Relaxed crystal structures

La3Ir2Zn (Pnma), relaxed in r2SCAN:
{"group": "Pnma", "cell": {"a": 12.323, "b": 4.122, "c": 12.014}, "sites": [["La", "4c", 0.0654, 0.25, 0.1265], ["La", "4c", 0.1923, 0.25, 0.8284], ["La", "4c", 0.3798, 0.25, 0.0775], ["Ir", "4c", 0.3198, 0.25, 0.488], ["Ir", "4c", 0.481, 0.25, 0.8177], ["Zn", "4c", 0.1295, 0.25, 0.3799]]}

Ti2IrAg2 (I4/mmm), relaxed in r2SCAN:
{"group": "I4/mmm", "cell": {"a": 2.884, "c": 19.621}, "sites": [["Ir", "2a", 0, 0, 0], ["Ti", "4e", 0, 0, 0.411], ["Ag", "4e", 0, 0, 0.1968]]}

Ti2IrAu2 (I4/mmm), relaxed in r2SCAN:
{"group": "I4/mmm", "cell": {"a": 2.909, "c": 19.165}, "sites": [["Ir", "2a", 0, 0, 0], ["Ti", "4e", 0, 0, 0.4091], ["Au", "4e", 0, 0, 0.193]]}

Ti3Ir2Au2 (I4/mmm), relaxed in r2SCAN:
{"group": "I4/mmm", "cell": {"a": 2.938, "c": 25.75}, "sites": [["Ti", "2a", 0, 0, 0], ["Ir", "4e", 0, 0, 0.4366], ["Ti", "4e", 0, 0, 0.1335], ["Au", "4e", 0, 0, 0.2919]]}

Ir2Au2Be3 (I4/mmm), relaxed in r2SCAN:
{"group": "I4/mmm", "cell": {"a": 2.843, "c": 21.343}, "sites": [["Be", "2a", 0, 0, 0], ["Ir", "4e", 0, 0, 0.4354], ["Be", "4e", 0, 0, 0.1202], ["Au", "4e", 0, 0, 0.3028]]}

Sc3Ir2Au2 (I4/mmm), relaxed in r2SCAN:
{"group": "I4/mmm", "cell": {"a": 3.334, "c": 21.84}, "sites": [["Sc", "2a", 0, 0, 0], ["Ir", "4e", 0, 0, 0.4287], ["Sc", "4e", 0, 0, 0.1425], ["Au", "4e", 0, 0, 0.2885]]}

Sc2HfIr2Au2 (I4/mmm), relaxed in r2SCAN:
{"group": "I4/mmm", "cell": {"a": 3.377, "c": 21.558}, "sites": [["Hf", "2a", 0, 0, 0], ["Ir", "4e", 0, 0, 0.43], ["Sc", "4e", 0, 0, 0.1452], ["Au", "4e", 0, 0, 0.2884]]}

Ir2Au4Be3 (I4/mmm), relaxed in r2SCAN:
{"group": "I4/mmm", "cell": {"a": 2.853, "c": 29.808}, "sites": [["Be", "2a", 0, 0, 0], ["Ir", "4e", 0, 0, 0.4539], ["Be", "4e", 0, 0, 0.0856], ["Au", "4e", 0, 0, 0.3594], ["Au", "4e", 0, 0, 0.2139]]}

Ir3Au2B2 (P63/mmc), relaxed in r2SCAN:
{"group": "P6_3/mmc", "cell": {"a": 2.865, "c": 25.918}, "sites": [["Ir", "2c", "1/3", "2/3", 0.25], ["Ir", "4f", "1/3", "2/3", 0.1407], ["B", "4e", 0, 0, 0.1917], ["Au", "4f", "1/3", "2/3", 0.5477]]}

Ir10Au22Be15 (P2/m), relaxed in r2SCAN:
{"group": "P2/m", "cell": {"a": 14.337, "b": 2.859, "c": 15.959, "beta": 94.28}, "sites": [["Be", "1a", 0, 0, 0], ["Be", "2m", 0.2, 0, -0.0022], ["Be", "2m", 0.3998, 0, -0.0012], ["Ir", "2n", 0.1071, 0.5, 0.0841], ["Ir", "2n", 0.307, 0.5, 0.0842], ["Ir", "2n", 0.5071, 0.5, 0.0863], ["Ir", "2n", 0.7074, 0.5, 0.0884], ["Ir", "2n", 0.9071, 0.5, 0.0885], ["Be", "2m", 0.0143, 0, 0.1585], ["Be", "2m", 0.2133, 0, 0.1574], ["Be", "2m", 0.4123, 0, 0.1581], ["Be", "2m", 0.6126, 0, 0.1607], ["Be", "2m", 0.8136, 0, 0.1624], ["Au", "2n", 0.1223, 0.5, 0.2588], ["Au", "2n", 0.321, 0.5, 0.2599], ["Au", "2n", 0.5215, 0.5, 0.2616], ["Au", "2n", 0.7215, 0.5, 0.2643], ["Au", "2n", 0.9218, 0.5, 0.2649], ["Au", "2m", 0.0567, 0, 0.4011], ["Au", "2n", 0.2282, 0.5, 0.4193], ["Au", "2m", 0.3964, 0, 0.4061], ["Au", "2n", 0.5645, 0.5, 0.4314], ["Au", "2m", 0.7294, 0, 0.4191], ["Au", "2n", 0.8968, 0.5, 0.4365]]}

Ir10Au22Be15 (I4/mmm), relaxed in r2SCAN:
{"group": "I4/mmm", "cell": {"a": 2.863, "c": 156.577}, "sites": [["Be", "2a", 0, 0, 0], ["Ir", "4e", 0, 0, 0.4912], ["Be", "4e", 0, 0, 0.0161], ["Au", "4e", 0, 0, 0.4732], ["Be", "4e", 0, 0, 0.0376], ["Ir", "4e", 0, 0, 0.4551], ["Be", "4e", 0, 0, 0.0537], ["Ir", "4e", 0, 0, 0.4375], ["Be", "4e", 0, 0, 0.0698], ["Au", "4e", 0, 0, 0.4194], ["Be", "4e", 0, 0, 0.0913], ["Ir", "4e", 0, 0, 0.4015], ["Be", "4e", 0, 0, 0.1074], ["Ir", "4e", 0, 0, 0.3838], ["Be", "4e", 0, 0, 0.1237], ["Au", "4e", 0, 0, 0.3659], ["Au", "4e", 0, 0, 0.1481], ["Au", "4e", 0, 0, 0.3383], ["Au", "4e", 0, 0, 0.1753], ["Au", "4e", 0, 0, 0.3111], ["Au", "4e", 0, 0, 0.2025], ["Au", "4e", 0, 0, 0.284], ["Au", "4e", 0, 0, 0.2296], ["Au", "4e", 0, 0, 0.2568]]}

Ir10Au22Be15 (Pm), relaxed in r2SCAN:
{"group": "Pm", "cell": {"a": 14.376, "b": 2.874, "c": 15.833, "beta": 94.92}, "sites": [["Be", "1a", 0, 0, 0], ["Be", "1a", 0.201, 0, -0.0011], ["Be", "1a", 0.4018, 0, 0.0005], ["Be", "1a", 0.5998, 0, 0.009], ["Be", "1a", 0.8029, 0, 0.0083], ["Ir", "1b", 0.109, 0.5, 0.0848], ["Ir", "1b", 0.309, 0.5, 0.0852], ["Ir", "1b", 0.5086, 0.5, 0.09], ["Ir", "1b", 0.7098, 0.5, 0.0971], ["Ir", "1b", 0.9097, 0.5, 0.0884], ["Be", "1a", 0.0179, 0, 0.1613], ["Be", "1a", 0.2161, 0, 0.1592], ["Be", "1a", 0.4138, 0, 0.1622], ["Be", "1a", 0.6141, 0, 0.1676], ["Be", "1a", 0.8192, 0, 0.1663], ["Au", "1b", 0.1259, 0.5, 0.262], ["Au", "1b", 0.3276, 0.5, 0.2633], ["Au", "1b", 0.5261, 0.5, 0.2684], ["Au", "1b", 0.7266, 0.5, 0.2738], ["Au", "1b", 0.9242, 0.5, 0.266], ["Au", "1a", 0.0325, 0, 0.3966], ["Au", "1a", 0.2455, 0, 0.3951], ["Au", "1a", 0.4432, 0, 0.4084], ["Au", "1a", 0.6389, 0, 0.4093], ["Au", "1a", 0.8368, 0, 0.4124], ["Au", "1b", 0.152, 0.5, 0.5181], ["Au", "1a", 0.3247, 0, 0.5679], ["Au", "1b", 0.492, 0.5, 0.5645], ["Au", "1a", 0.659, 0, 0.5867], ["Au", "1b", 0.8227, 0.5, 0.5683], ["Au", "1a", 0.9908, 0, 0.5702], ["Au", "1b", 0.0248, 0.5, 0.7338], ["Au", "1a", 0.1703, 0, 0.6763], ["Au", "1b", 0.3273, 0.5, 0.7332], ["Au", "1a", 0.4977, 0, 0.7275], ["Au", "1b", 0.6768, 0.5, 0.7444], ["Au", "1a", 0.8533, 0, 0.7294], ["Be", "1a", 0.985, 0, 0.847], ["Be", "1a", 0.1856, 0, 0.8377], ["Be", "1a", 0.3884, 0, 0.8467], ["Be", "1a", 0.5972, 0, 0.8508], ["Be", "1a", 0.7752, 0, 0.851], ["Ir", "1b", 0.0928, 0.5, 0.9104], ["Ir", "1b", 0.2923, 0.5, 0.9103], ["Ir", "1b", 0.4948, 0.5, 0.9138], ["Ir", "1b", 0.6935, 0.5, 0.926], ["Ir", "1b", 0.8902, 0.5, 0.9128]]}
